Relaxed structures from a DFT study of these cases:
- a 2-atom Pt cluster on hydroxylated α-Al2O3(0001), with 15.3 bridging OH per nm²
- a single Pt adatom on hydroxylated α-Al2O3(0001), with 15.3 bridging OH per nm²
- a 3-atom Pt cluster on hydroxylated α-Al2O3(0001), with 15.3 bridging OH per nm²
- a 4-atom Pt cluster on hydroxylated α-Al2O3(0001), with 15.3 bridging OH per nm²
- a 5-atom Pt cluster on hydroxylated α-Al2O3(0001), with 15.3 bridging OH per nm²
- a 6-atom Pt cluster on hydroxylated α-Al2O3(0001), with 15.3 bridging OH per nm²

They can include metastable forms and reference structures, such as a clean host or a free molecule. Learned potentials proposed many of the starting structures, and made any amorphous part.

A slab (Al49H21O84Pt4), relaxed in r2SCAN+rVV10 with the first 35 atoms held:
158
Lattice="12.5758 0 0 -6.2879 10.891 0 0 0 26" pbc="T T F"
Al 0.001 0 2
Al 8.085 1.556 2
Al 3.594 3.112 2
Al -0.897 4.668 2
Al 7.187 6.224 2
Al 2.696 7.78 2
Al -1.796 9.336 2
O 11.002 0.59 2.137
O 1.299 1.069 2.137
O 3.871 1.453 2.137
O 6.511 2.146 2.137
O 9.383 2.625 2.137
O -0.621 3.009 2.137
O 2.019 3.702 2.137
O 4.892 4.181 2.137
O 7.464 4.565 2.137
O -2.472 5.258 2.137
O 0.401 5.737 2.137
O 2.972 6.121 2.137
O 5.612 6.814 2.137
O -4.091 7.293 2.137
O -1.519 7.677 2.137
O 1.121 8.369 2.137
O 3.994 8.848 2.137
O 6.565 9.233 2.137
O -3.37 9.925 2.137
O -0.498 10.404 2.137
O 2.074 10.788 2.137
Al 5.39 1.038 3.002
Al 0.899 2.594 3.002
Al 8.984 4.149 3.002
Al 4.492 5.705 3.002
Al 0.001 7.261 3.002
Al -4.49 8.817 3.002
Al 3.594 10.373 3.002
Al 2.695 0.519 3.282
Al 10.779 2.074 3.279
Al 6.29 3.631 3.282
Al 1.796 5.187 3.277
Al -2.695 6.742 3.278
Al 5.391 8.299 3.28
Al 0.901 9.854 3.275
O 4.272 0.069 4.283
O 6.786 0.559 4.279
O 9.601 0.932 4.277
O -0.213 1.621 4.279
O 2.3 2.118 4.294
O 5.102 2.489 4.294
O 7.867 3.174 4.281
O 10.379 3.667 4.272
O 0.619 4.039 4.282
O 3.379 4.726 4.286
O 5.887 5.222 4.285
O 8.695 5.6 4.276
O -1.118 6.288 4.265
O 1.401 6.777 4.263
O 4.209 7.151 4.274
O 6.97 7.847 4.281
O -3.098 8.35 4.282
O -0.285 8.716 4.267
O 2.489 9.404 4.265
O 4.997 9.895 4.276
O -4.77 10.272 4.289
Al -0.908 4.668 5.144
Al 2.696 7.78 5.133
Al -1.789 9.336 5.143
Al 12.573 -0.001 5.153
Al 8.09 1.551 5.157
Al 3.595 3.114 5.164
Al 7.189 6.224 5.155
Al 5.393 1.038 5.615
Al 0.889 2.604 5.612
Al 8.974 4.141 5.613
Al 4.494 5.704 5.613
Al -0.001 7.264 5.598
Al -4.489 8.82 5.619
Al 3.596 10.368 5.609
O 0.193 5.619 6.42
O -1.54 7.893 6.422
O 1.334 8.27 6.39
O 8.362 0.119 6.452
O 11.189 0.472 6.469
O 1.105 0.976 6.468
O 3.873 1.654 6.501
O 6.694 2.031 6.472
O 9.195 2.512 6.467
O -0.629 3.225 6.46
O 2.218 3.591 6.509
O 4.693 4.075 6.507
O 7.458 4.785 6.466
O -2.297 5.135 6.455
O 2.975 6.318 6.457
O 5.799 6.698 6.469
O 8.297 7.186 6.461
O 3.826 8.732 6.451
O 6.575 9.462 6.473
O -3.176 9.838 6.509
O -0.697 10.302 6.469
Al 2.651 0.529 7.365
Al 10.775 2.067 7.399
Al 6.306 3.623 7.408
Al 1.749 5.205 7.355
Al -2.698 6.726 7.382
Al 5.399 8.291 7.403
Al 0.92 9.836 7.363
Al 12.548 0.014 7.731
Al 8.062 1.558 7.736
Al -0.927 4.675 7.717
Al 7.167 6.239 7.729
Al 2.688 7.797 7.694
Al -1.782 9.307 7.708
Al 3.592 3.117 7.753
O 1.492 6.692 8.441
O -0.214 8.799 8.431
O 0.631 4.22 8.547
O 6.92 0.42 8.583
O 9.606 1.087 8.565
O -0.423 1.536 8.629
O 2.498 1.966 8.635
O 5.13 2.648 8.586
O 7.666 3.085 8.632
O -2.048 3.549 8.604
O 6.035 5.109 8.611
O 8.705 5.761 8.566
O -1.329 6.201 8.59
H -0.589 6.832 8.607
O 4.215 7.307 8.552
O 6.77 7.761 8.626
O -2.942 8.215 8.579
O 2.283 9.309 8.59
O 5.147 9.771 8.612
O -4.746 10.459 8.582
H 4.986 0.517 8.741
H 0.307 2.176 8.669
H 8.423 3.695 8.667
H 3.98 5.299 8.66
H 7.532 8.363 8.664
H 3.028 9.928 8.652
O 3.229 4.67 8.77
O -2.069 10.798 8.852
H 1.453 6.618 9.414
H 0.005 8.819 9.381
H 7.172 0.113 9.46
H 9.769 1.296 9.484
H 2.849 1.714 9.493
H 5.335 2.828 9.503
H -1.694 3.303 9.462
H 0.791 4.497 9.466
H 6.393 4.856 9.466
H 8.893 6.008 9.472
H 4.305 7.503 9.487
H -2.597 8.003 9.458
H 5.491 9.487 9.462
H -4.657 10.752 9.49
Pt 2.555 5.292 10.74
Pt -1.585 9.899 10.754
Pt 0.652 6.375 11.681
Pt 0.285 8.753 11.678

A slab (Al49H21O84Pt4, net moment 2 μB), relaxed in r2SCAN+rVV10 with the first 35 atoms held:
158
Lattice="12.5758 0 0 -6.2879 10.891 0 0 0 26" pbc="T T F"
Al 0.001 0 2
Al 8.085 1.556 2
Al 3.594 3.112 2
Al -0.897 4.668 2
Al 7.187 6.224 2
Al 2.696 7.78 2
Al -1.796 9.336 2
O 11.002 0.59 2.137
O 1.299 1.069 2.137
O 3.871 1.453 2.137
O 6.511 2.146 2.137
O 9.383 2.625 2.137
O -0.621 3.009 2.137
O 2.019 3.702 2.137
O 4.892 4.181 2.137
O 7.464 4.565 2.137
O -2.472 5.258 2.137
O 0.401 5.737 2.137
O 2.972 6.121 2.137
O 5.612 6.814 2.137
O -4.091 7.293 2.137
O -1.519 7.677 2.137
O 1.121 8.369 2.137
O 3.994 8.848 2.137
O 6.565 9.233 2.137
O -3.37 9.925 2.137
O -0.498 10.404 2.137
O 2.074 10.788 2.137
Al 5.39 1.038 3.002
Al 0.899 2.594 3.002
Al 8.984 4.149 3.002
Al 4.492 5.705 3.002
Al 0.001 7.261 3.002
Al -4.49 8.817 3.002
Al 3.594 10.373 3.002
Al 2.695 0.519 3.277
Al 10.782 2.074 3.281
Al 6.289 3.63 3.281
Al 1.797 5.186 3.279
Al -2.695 6.743 3.281
Al 5.391 8.299 3.278
Al 0.899 9.854 3.276
O 4.271 0.071 4.264
O 6.789 0.568 4.274
O 9.606 0.94 4.276
O -0.217 1.626 4.284
O 2.292 2.115 4.277
O 5.11 2.491 4.282
O 7.874 3.18 4.286
O 10.38 3.674 4.298
O 0.612 4.045 4.286
O 3.377 4.732 4.279
O 5.894 5.221 4.285
O 8.702 5.596 4.296
O -1.116 6.282 4.285
O 1.396 6.773 4.274
O 4.211 7.151 4.277
O 6.969 7.843 4.28
O -3.096 8.335 4.273
O -0.287 8.706 4.267
O 2.484 9.401 4.27
O 4.994 9.896 4.276
O -4.777 10.267 4.275
Al 8.093 1.555 5.14
Al 3.588 3.107 5.15
Al 2.695 7.776 5.143
Al -1.799 9.341 5.135
Al 0.004 0 5.153
Al -0.892 4.668 5.164
Al 7.182 6.224 5.157
Al 5.388 1.045 5.61
Al 0.892 2.592 5.616
Al 8.987 4.15 5.628
Al 4.485 5.707 5.611
Al -0.005 7.26 5.601
Al -4.497 8.818 5.608
Al 3.604 10.365 5.607
O 8.365 0.119 6.423
O 3.862 1.679 6.448
O -1.53 7.88 6.449
O 1.318 8.249 6.427
O -3.187 9.816 6.44
O -0.694 10.289 6.41
O 11.191 0.478 6.465
O 1.11 0.962 6.464
O 6.715 2.062 6.474
O 9.191 2.528 6.507
O -0.634 3.233 6.479
O 2.197 3.589 6.468
O 4.695 4.074 6.46
O 7.475 4.763 6.507
O -2.282 5.157 6.522
O 0.198 5.635 6.493
O 2.967 6.339 6.457
O 5.804 6.684 6.471
O 8.29 7.175 6.458
O 3.82 8.732 6.452
O 6.563 9.451 6.46
Al 0.899 9.833 7.344
Al 2.699 0.513 7.382
Al 10.786 2.059 7.414
Al 6.249 3.634 7.373
Al 1.804 5.184 7.399
Al -2.719 6.77 7.383
Al 5.399 8.285 7.396
Al 12.559 0.009 7.728
Al 8.075 1.517 7.703
Al 3.56 3.127 7.729
Al -0.917 4.662 7.748
Al 7.183 6.229 7.743
Al 2.686 7.801 7.709
Al -1.813 9.359 7.698
O 6.887 0.413 8.471
O 5.12 2.667 8.533
H -0.432 6.829 8.486
O -0.257 8.874 8.464
H 4.846 0.576 8.617
O 9.612 1.074 8.554
O -0.417 1.536 8.627
O 2.446 1.992 8.609
O 0.625 4.212 8.581
O 3.16 4.651 8.622
O 6.066 5.081 8.598
O 8.743 5.792 8.604
O 1.529 6.681 8.562
O 4.216 7.312 8.567
O 6.771 7.753 8.626
O -2.954 8.235 8.562
H 7.522 8.373 8.649
O 2.268 9.315 8.584
O 5.147 9.766 8.606
O -4.76 10.431 8.559
O -2.214 10.878 8.592
H 0.346 2.137 8.656
O -2.051 3.56 8.653
H 3.898 5.281 8.665
O -1.212 6.268 8.717
H 3.005 9.943 8.653
O 7.723 3.006 8.83
H 8.516 3.587 8.847
H 7.046 0.158 9.4
H 2.819 1.711 9.448
H -0.116 9.041 9.41
H 9.701 1.223 9.498
H 5.321 2.657 9.479
H -1.679 3.247 9.484
H 0.84 4.393 9.496
H 6.282 4.851 9.503
H 8.857 6.123 9.498
H 1.761 6.503 9.477
H 4.353 7.58 9.475
H -2.639 8.06 9.47
H 5.507 9.505 9.457
H -4.572 10.638 9.474
Pt 7.252 2.155 10.74
Pt -1.03 7.123 10.73
Pt -1.043 9.363 11.578
Pt 0.873 10.825 11.643

A slab (Al49H21O84Pt4, net moment 2 μB), relaxed in r2SCAN+rVV10 with the first 35 atoms held:
158
Lattice="12.5758 0 0 -6.2879 10.891 0 0 0 26" pbc="T T F"
Al 0.001 0 2
Al 8.085 1.556 2
Al 3.594 3.112 2
Al -0.897 4.668 2
Al 7.187 6.224 2
Al 2.696 7.78 2
Al -1.796 9.336 2
O 11.002 0.59 2.137
O 1.299 1.069 2.137
O 3.871 1.453 2.137
O 6.511 2.146 2.137
O 9.383 2.625 2.137
O -0.621 3.009 2.137
O 2.019 3.702 2.137
O 4.892 4.181 2.137
O 7.464 4.565 2.137
O -2.472 5.258 2.137
O 0.401 5.737 2.137
O 2.972 6.121 2.137
O 5.612 6.814 2.137
O -4.091 7.293 2.137
O -1.519 7.677 2.137
O 1.121 8.369 2.137
O 3.994 8.848 2.137
O 6.565 9.233 2.137
O -3.37 9.925 2.137
O -0.498 10.404 2.137
O 2.074 10.788 2.137
Al 5.39 1.038 3.002
Al 0.899 2.594 3.002
Al 8.984 4.149 3.002
Al 4.492 5.705 3.002
Al 0.001 7.261 3.002
Al -4.49 8.817 3.002
Al 3.594 10.373 3.002
Al 2.695 0.52 3.277
Al 10.782 2.076 3.276
Al 6.289 3.633 3.278
Al 1.796 5.186 3.281
Al -2.695 6.741 3.282
Al 5.392 8.297 3.281
Al 0.9 9.851 3.273
O 4.267 0.064 4.263
O 6.787 0.562 4.265
O 9.604 0.936 4.266
O -0.214 1.62 4.279
O 2.295 2.118 4.277
O 5.099 2.49 4.275
O 7.877 3.181 4.268
O 10.383 3.671 4.281
O 0.612 4.045 4.28
O 3.375 4.736 4.281
O 5.894 5.226 4.284
O 8.697 5.6 4.287
O -1.114 6.283 4.28
O 1.399 6.782 4.282
O 4.211 7.158 4.287
O 6.971 7.843 4.286
O -3.096 8.341 4.282
O -0.282 8.705 4.274
O 2.486 9.39 4.274
O 4.995 9.891 4.282
O -4.775 10.267 4.284
Al 8.09 1.558 5.122
Al -1.798 9.336 5.138
Al 0.005 0 5.157
Al 3.586 3.113 5.156
Al -0.898 4.663 5.163
Al 7.187 6.223 5.167
Al 2.699 7.773 5.161
Al 5.386 1.052 5.592
Al 0.892 2.596 5.612
Al 8.985 4.149 5.618
Al 4.487 5.708 5.617
Al -0.007 7.25 5.609
Al -4.493 8.813 5.623
Al 3.61 10.368 5.601
O 8.368 0.101 6.402
O 6.718 2.079 6.417
O -0.718 10.28 6.394
O 11.197 0.475 6.462
O 1.113 0.966 6.469
O 3.864 1.659 6.461
O 9.199 2.52 6.478
O -0.622 3.231 6.474
O 2.198 3.584 6.474
O 4.692 4.072 6.46
O 7.472 4.767 6.495
O -2.288 5.139 6.478
O 0.214 5.631 6.473
O 2.973 6.351 6.475
O 5.8 6.692 6.483
O 8.3 7.182 6.481
O -1.528 7.889 6.457
O 1.318 8.257 6.474
O 3.801 8.753 6.502
O 6.57 9.452 6.479
O -3.191 9.817 6.501
Al 0.864 9.846 7.295
Al 2.677 0.528 7.39
Al 10.793 2.064 7.41
Al 6.262 3.627 7.379
Al 1.795 5.19 7.402
Al -2.689 6.733 7.41
Al 5.402 8.289 7.418
Al 12.565 0.013 7.731
Al 8.09 1.536 7.66
Al 3.562 3.135 7.736
Al -0.925 4.679 7.742
Al -1.803 9.325 7.712
Al 7.18 6.228 7.751
Al 2.676 7.806 7.754
O 6.834 0.446 8.293
H 4.915 0.621 8.384
O 9.613 1.059 8.512
O 5.119 2.683 8.512
O -0.248 8.876 8.516
O -0.412 1.534 8.631
O 2.477 1.98 8.63
O 10.518 3.539 8.622
O 0.622 4.21 8.573
O 3.156 4.659 8.625
O 6.055 5.081 8.595
O 8.72 5.764 8.592
O -1.316 6.208 8.631
O 1.544 6.686 8.619
O 4.213 7.331 8.595
O 6.767 7.752 8.644
O -2.923 8.233 8.633
O 5.146 9.781 8.61
H 3.078 9.977 8.624
O -4.744 10.448 8.59
O 4.19 0.019 8.662
H 0.335 2.154 8.668
H 3.914 5.265 8.666
H -0.564 6.825 8.669
H 7.517 8.368 8.693
O 2.305 9.381 8.721
O 7.675 2.961 8.797
H 8.449 3.557 8.859
H 6.819 0.259 9.265
H 5.329 2.476 9.439
H -0.093 9.194 9.433
H 9.666 1.12 9.472
H 2.875 1.74 9.478
H -1.706 3.244 9.466
H 0.794 4.43 9.49
H 6.268 4.806 9.489
H 8.879 6.023 9.5
H 1.888 6.412 9.473
H 4.382 7.565 9.509
H -2.526 7.966 9.467
H 5.459 9.55 9.488
H -4.633 10.754 9.493
Pt 5.123 0.26 10.729
Pt 7.256 1.861 10.74
Pt 1.619 10.164 10.73
Pt 6.718 0.363 12.641

A slab (Al49H21O84Pt4, net moment 2 μB), relaxed in r2SCAN+rVV10 with the first 35 atoms held:
158
Lattice="12.5758 0 0 -6.2879 10.891 0 0 0 26" pbc="T T F"
Al 0.001 0 2
Al 8.085 1.556 2
Al 3.594 3.112 2
Al -0.897 4.668 2
Al 7.187 6.224 2
Al 2.696 7.78 2
Al -1.796 9.336 2
O 11.002 0.59 2.137
O 1.299 1.069 2.137
O 3.871 1.453 2.137
O 6.511 2.146 2.137
O 9.383 2.625 2.137
O -0.621 3.009 2.137
O 2.019 3.702 2.137
O 4.892 4.181 2.137
O 7.464 4.565 2.137
O -2.472 5.258 2.137
O 0.401 5.737 2.137
O 2.972 6.121 2.137
O 5.612 6.814 2.137
O -4.091 7.293 2.137
O -1.519 7.677 2.137
O 1.121 8.369 2.137
O 3.994 8.848 2.137
O 6.565 9.233 2.137
O -3.37 9.925 2.137
O -0.498 10.404 2.137
O 2.074 10.788 2.137
Al 5.39 1.038 3.002
Al 0.899 2.594 3.002
Al 8.984 4.149 3.002
Al 4.492 5.705 3.002
Al 0.001 7.261 3.002
Al -4.49 8.817 3.002
Al 3.594 10.373 3.002
Al 2.696 0.52 3.281
Al 10.78 2.075 3.281
Al 6.288 3.628 3.28
Al 1.796 5.185 3.281
Al -2.691 6.742 3.278
Al 5.389 8.301 3.276
Al 0.898 9.855 3.279
O 4.277 0.066 4.28
O 6.788 0.561 4.277
O 9.596 0.934 4.278
O -0.215 1.622 4.279
O 2.297 2.115 4.283
O 5.105 2.49 4.281
O 7.867 3.18 4.282
O 10.38 3.671 4.278
O 0.617 4.043 4.282
O 3.378 4.731 4.284
O 5.887 5.23 4.282
O 8.699 5.6 4.275
O -1.113 6.287 4.281
O 1.4 6.778 4.277
O 4.207 7.153 4.28
O 6.97 7.845 4.276
O -3.091 8.339 4.275
O -0.281 8.709 4.276
O 2.478 9.401 4.276
O 4.992 9.894 4.278
O -4.774 10.268 4.276
Al 7.191 6.226 5.131
Al 2.69 7.779 5.14
Al 0.002 0.005 5.154
Al 8.083 1.556 5.157
Al 3.594 3.108 5.16
Al -0.897 4.663 5.156
Al -1.788 9.334 5.152
Al 5.389 1.036 5.615
Al 0.896 2.593 5.621
Al 8.98 4.147 5.612
Al 4.484 5.699 5.606
Al -0.003 7.254 5.613
Al -4.479 8.823 5.596
Al 3.586 10.384 5.607
O 3.8 8.736 6.449
O 6.573 9.454 6.448
O 8.358 0.123 6.46
O 11.188 0.476 6.463
O 1.112 0.956 6.468
O 3.87 1.673 6.468
O 6.69 2.036 6.471
O 9.192 2.519 6.465
O -0.629 3.231 6.462
O 2.206 3.588 6.484
O 4.7 4.077 6.478
O 7.447 4.792 6.457
O -2.294 5.147 6.465
O 0.214 5.627 6.47
O 2.972 6.329 6.478
O 5.793 6.726 6.473
O 8.303 7.188 6.454
O -1.519 7.898 6.46
O 1.309 8.252 6.456
O -3.178 9.81 6.46
O -0.676 10.295 6.464
Al 5.388 8.351 7.328
Al 2.699 0.5 7.399
Al 10.775 2.072 7.398
Al 6.277 3.63 7.402
Al 1.783 5.172 7.418
Al -2.681 6.741 7.401
Al 0.911 9.852 7.393
Al 12.554 0.026 7.74
Al 8.058 1.586 7.733
Al 3.567 3.101 7.737
Al -0.935 4.684 7.73
Al 7.205 6.228 7.678
Al 2.666 7.783 7.7
Al -1.802 9.349 7.723
H 4.618 6.412 8.438
H 7.594 8.462 8.506
O -4.768 10.402 8.546
O 6.945 0.438 8.611
O 9.598 1.103 8.566
O -0.434 1.539 8.63
O 2.433 1.96 8.596
O 5.116 2.678 8.58
O 7.638 3.119 8.617
O 10.508 3.555 8.598
O 0.591 4.205 8.572
O 5.982 5.197 8.572
O 8.705 5.766 8.563
O -1.324 6.211 8.623
O 1.569 6.66 8.61
O 4.261 7.315 8.577
O 6.866 7.805 8.594
O -2.951 8.228 8.586
O -0.261 8.871 8.562
O 2.295 9.298 8.604
O 5.126 9.757 8.553
O -2.213 10.861 8.625
H 4.826 0.584 8.662
H 0.315 2.158 8.668
H 8.388 3.735 8.674
O 3.09 4.561 8.678
H -0.574 6.828 8.654
H 3.048 9.911 8.652
H 3.725 5.061 9.194
H 7.315 0.17 9.456
H 9.783 1.303 9.484
H 2.751 1.698 9.462
H 5.325 2.848 9.498
H -1.725 3.301 9.457
H 0.78 4.42 9.485
H 6.225 5.087 9.5
H 8.776 6.012 9.491
H 1.875 6.484 9.507
H -2.665 7.975 9.467
H -0.094 9.091 9.478
H 5.29 9.472 9.466
H -4.61 10.504 9.486
Pt 4.288 7.361 10.708
Pt 6.751 7.606 10.714
Pt 4.321 7.223 13.097
Pt 6.726 7.339 13.093

A slab (Al49H21O84Pt4, net moment 2 μB), relaxed in r2SCAN+rVV10 with the first 35 atoms held:
158
Lattice="12.5758 0 0 -6.2879 10.891 0 0 0 26" pbc="T T F"
Al 0.001 0 2
Al 8.085 1.556 2
Al 3.594 3.112 2
Al -0.897 4.668 2
Al 7.187 6.224 2
Al 2.696 7.78 2
Al -1.796 9.336 2
O 11.002 0.59 2.137
O 1.299 1.069 2.137
O 3.871 1.453 2.137
O 6.511 2.146 2.137
O 9.383 2.625 2.137
O -0.621 3.009 2.137
O 2.019 3.702 2.137
O 4.892 4.181 2.137
O 7.464 4.565 2.137
O -2.472 5.258 2.137
O 0.401 5.737 2.137
O 2.972 6.121 2.137
O 5.612 6.814 2.137
O -4.091 7.293 2.137
O -1.519 7.677 2.137
O 1.121 8.369 2.137
O 3.994 8.848 2.137
O 6.565 9.233 2.137
O -3.37 9.925 2.137
O -0.498 10.404 2.137
O 2.074 10.788 2.137
Al 5.39 1.038 3.002
Al 0.899 2.594 3.002
Al 8.984 4.149 3.002
Al 4.492 5.705 3.002
Al 0.001 7.261 3.002
Al -4.49 8.817 3.002
Al 3.594 10.373 3.002
Al 2.698 0.519 3.278
Al 10.778 2.076 3.279
Al 6.289 3.631 3.282
Al 1.798 5.187 3.282
Al -2.694 6.742 3.281
Al 5.391 8.296 3.282
Al 0.899 9.855 3.283
O 4.278 0.065 4.279
O 6.788 0.558 4.279
O 9.6 0.932 4.281
O -0.218 1.621 4.274
O 2.297 2.115 4.275
O 5.104 2.489 4.278
O 7.867 3.177 4.277
O 10.383 3.67 4.276
O 0.609 4.044 4.282
O 3.376 4.736 4.281
O 5.889 5.226 4.279
O 8.699 5.6 4.278
O -1.112 6.29 4.28
O 1.399 6.783 4.284
O 4.207 7.156 4.281
O 6.974 7.842 4.279
O -3.088 8.338 4.282
O -0.282 8.713 4.284
O 2.48 9.401 4.282
O 4.992 9.897 4.277
O -4.768 10.266 4.276
Al -6.282 10.888 5.129
Al 8.082 1.556 5.155
Al 3.594 3.113 5.154
Al -0.905 4.67 5.154
Al 7.185 6.22 5.157
Al 2.698 7.782 5.155
Al -1.791 9.337 5.151
Al 5.391 1.042 5.612
Al 0.896 2.599 5.599
Al 8.974 4.154 5.609
Al 4.487 5.704 5.617
Al 0.006 7.258 5.615
Al -4.48 8.807 5.614
Al 3.592 10.376 5.616
O 1.106 0.957 6.441
O 9.188 2.518 6.449
O 6.559 9.44 6.439
O 8.365 0.129 6.463
O 11.198 0.483 6.484
O 3.867 1.666 6.463
O 6.695 2.036 6.465
O -0.628 3.206 6.472
O 2.203 3.595 6.452
O 4.701 4.072 6.468
O 7.46 4.789 6.464
O -2.285 5.138 6.46
O 0.21 5.623 6.474
O 2.965 6.352 6.476
O 5.795 6.698 6.469
O 8.307 7.182 6.471
O -1.512 7.881 6.472
O 1.302 8.264 6.48
O 3.818 8.744 6.463
O -3.161 9.811 6.47
O -0.685 10.303 6.481
Al 2.687 0.519 7.36
Al 10.74 2.07 7.369
Al 6.287 3.627 7.4
Al 1.794 5.188 7.388
Al -2.688 6.723 7.405
Al 5.394 8.283 7.402
Al 0.914 9.885 7.412
Al 8.075 1.585 7.738
Al 3.567 3.14 7.732
Al -0.927 4.642 7.732
Al 7.169 6.238 7.732
Al 2.687 7.819 7.722
Al -1.77 9.304 7.718
Al 6.303 10.847 7.678
O 2.418 2 8.537
H 0.506 2.161 8.492
O 0.635 4.219 8.55
O -4.728 10.407 8.503
O 4.149 0.005 8.639
O 6.931 0.481 8.595
H 4.901 0.637 8.578
O 9.629 1.11 8.573
O -0.259 1.548 8.624
O 5.104 2.653 8.56
O 7.663 3.109 8.619
O 10.53 3.512 8.566
H 8.399 3.742 8.644
O 3.152 4.673 8.618
O 6.027 5.115 8.599
O 8.71 5.763 8.574
O -1.34 6.147 8.648
O 1.494 6.727 8.623
O 4.208 7.33 8.58
O 6.765 7.761 8.62
O -2.916 8.221 8.603
O -0.249 9.009 8.647
O 2.293 9.34 8.61
O 5.164 9.793 8.603
H 3.913 5.277 8.66
H -0.508 6.63 8.695
H 7.507 8.387 8.661
H 3.034 9.966 8.671
H 0.179 8.197 8.932
H 7.188 0.15 9.46
H 9.706 1.363 9.514
H 2.511 1.792 9.485
H 5.256 2.78 9.497
H 10.552 3.36 9.526
H 0.799 4.264 9.492
H 6.352 4.844 9.461
H 8.883 5.985 9.49
H 1.844 6.427 9.467
H 4.375 7.581 9.489
H -2.635 8.027 9.501
H 5.489 9.574 9.481
H -4.627 10.607 9.458
Pt -0.478 1.54 10.679
Pt -2.512 10.853 10.757
Pt 1.608 0.756 11.459
Pt 10.19 2.244 11.792

A slab (Al49H21O84Pt4, net moment 2 μB), relaxed in r2SCAN+rVV10 with the first 35 atoms held:
158
Lattice="12.5758 0 0 -6.2879 10.891 0 0 0 26" pbc="T T F"
Al 0.001 0 2
Al 8.085 1.556 2
Al 3.594 3.112 2
Al -0.897 4.668 2
Al 7.187 6.224 2
Al 2.696 7.78 2
Al -1.796 9.336 2
O 11.002 0.59 2.137
O 1.299 1.069 2.137
O 3.871 1.453 2.137
O 6.511 2.146 2.137
O 9.383 2.625 2.137
O -0.621 3.009 2.137
O 2.019 3.702 2.137
O 4.892 4.181 2.137
O 7.464 4.565 2.137
O -2.472 5.258 2.137
O 0.401 5.737 2.137
O 2.972 6.121 2.137
O 5.612 6.814 2.137
O -4.091 7.293 2.137
O -1.519 7.677 2.137
O 1.121 8.369 2.137
O 3.994 8.848 2.137
O 6.565 9.233 2.137
O -3.37 9.925 2.137
O -0.498 10.404 2.137
O 2.074 10.788 2.137
Al 5.39 1.038 3.002
Al 0.899 2.594 3.002
Al 8.984 4.149 3.002
Al 4.492 5.705 3.002
Al 0.001 7.261 3.002
Al -4.49 8.817 3.002
Al 3.594 10.373 3.002
Al 2.695 0.519 3.285
Al 10.781 2.075 3.283
Al 6.289 3.631 3.282
Al 1.796 5.185 3.281
Al -2.694 6.742 3.282
Al 5.394 8.299 3.276
Al 0.898 9.855 3.278
O 4.275 0.068 4.284
O 6.789 0.558 4.284
O 9.593 0.93 4.284
O -0.213 1.621 4.281
O 2.298 2.116 4.287
O 5.107 2.488 4.287
O 7.868 3.176 4.285
O 10.382 3.668 4.281
O 0.617 4.044 4.283
O 3.38 4.725 4.273
O 5.891 5.22 4.276
O 8.701 5.6 4.285
O -1.119 6.29 4.279
O 1.389 6.791 4.27
O 4.212 7.156 4.268
O 6.983 7.845 4.273
O -3.09 8.337 4.285
O -0.286 8.715 4.284
O 2.472 9.403 4.264
O 4.996 9.895 4.274
O -4.771 10.268 4.28
Al 7.192 6.219 5.148
Al 2.695 7.78 5.119
Al 0.006 0 5.155
Al 8.081 1.558 5.16
Al 3.596 3.113 5.158
Al -0.901 4.666 5.156
Al -1.798 9.337 5.158
Al 5.384 1.044 5.616
Al 0.898 2.587 5.62
Al 8.982 4.143 5.625
Al 4.497 5.703 5.604
Al -0.01 7.265 5.611
Al -4.481 8.811 5.614
Al 3.59 10.384 5.599
O 0.198 5.628 6.449
O 2.927 6.317 6.389
O 5.846 6.719 6.411
O 3.778 8.749 6.416
O 8.366 0.093 6.487
O 11.195 0.472 6.458
O 1.116 0.955 6.475
O 3.867 1.676 6.478
O 6.698 2.018 6.484
O 9.202 2.502 6.469
O -0.616 3.228 6.471
O 2.208 3.591 6.491
O 4.697 4.076 6.483
O 7.462 4.777 6.474
O -2.289 5.138 6.475
O 8.303 7.195 6.502
O -1.519 7.902 6.474
O 1.305 8.283 6.475
O 6.574 9.44 6.46
O -3.184 9.811 6.476
O -0.692 10.304 6.47
Al 5.367 8.303 7.298
Al 2.692 0.508 7.41
Al 10.794 2.062 7.399
Al 6.301 3.614 7.429
Al 1.761 5.191 7.361
Al -2.68 6.735 7.416
Al 0.867 9.857 7.368
Al 8.087 1.562 7.74
Al 3.577 3.111 7.736
Al -0.917 4.674 7.736
Al 7.186 6.227 7.725
Al 2.675 7.758 7.671
Al -1.82 9.349 7.738
Al 6.264 10.889 7.74
O 4.265 7.211 8.275
H 3.987 5.293 8.409
O 6.037 5.117 8.542
O 1.52 6.663 8.528
O 5.115 9.737 8.531
O 6.997 0.389 8.622
O 9.628 1.079 8.57
O -0.419 1.522 8.632
O 2.443 2.006 8.626
O 5.111 2.653 8.596
O 7.661 3.065 8.636
O -2.037 3.541 8.615
O 0.643 4.224 8.577
O 8.72 5.761 8.573
O -1.307 6.202 8.628
O -2.934 8.22 8.63
O -0.252 8.887 8.569
O -4.77 10.414 8.575
O -2.219 10.872 8.635
H 4.807 0.611 8.674
H 0.339 2.129 8.677
H 8.388 3.705 8.704
O 3.24 4.705 8.661
H -0.54 6.8 8.653
H 3.167 9.839 8.697
O 6.761 7.729 8.762
H 7.491 8.379 8.786
O 2.425 9.207 8.818
H 4.483 7.143 9.237
H 1.831 6.477 9.443
H 5.272 9.43 9.446
H 7.367 0.129 9.469
H 9.81 1.297 9.484
H 2.785 1.734 9.481
H 5.298 2.917 9.499
H -1.672 3.274 9.462
H 0.814 4.513 9.479
H 5.896 5.167 9.498
H 8.858 5.941 9.503
H -2.573 7.944 9.476
H -0.108 9.125 9.486
H -4.635 10.611 9.502
Pt 3.455 5.608 10.706
Pt 5.742 7.55 10.74
Pt 3.179 8.238 10.748
Pt 4.204 7.001 12.64
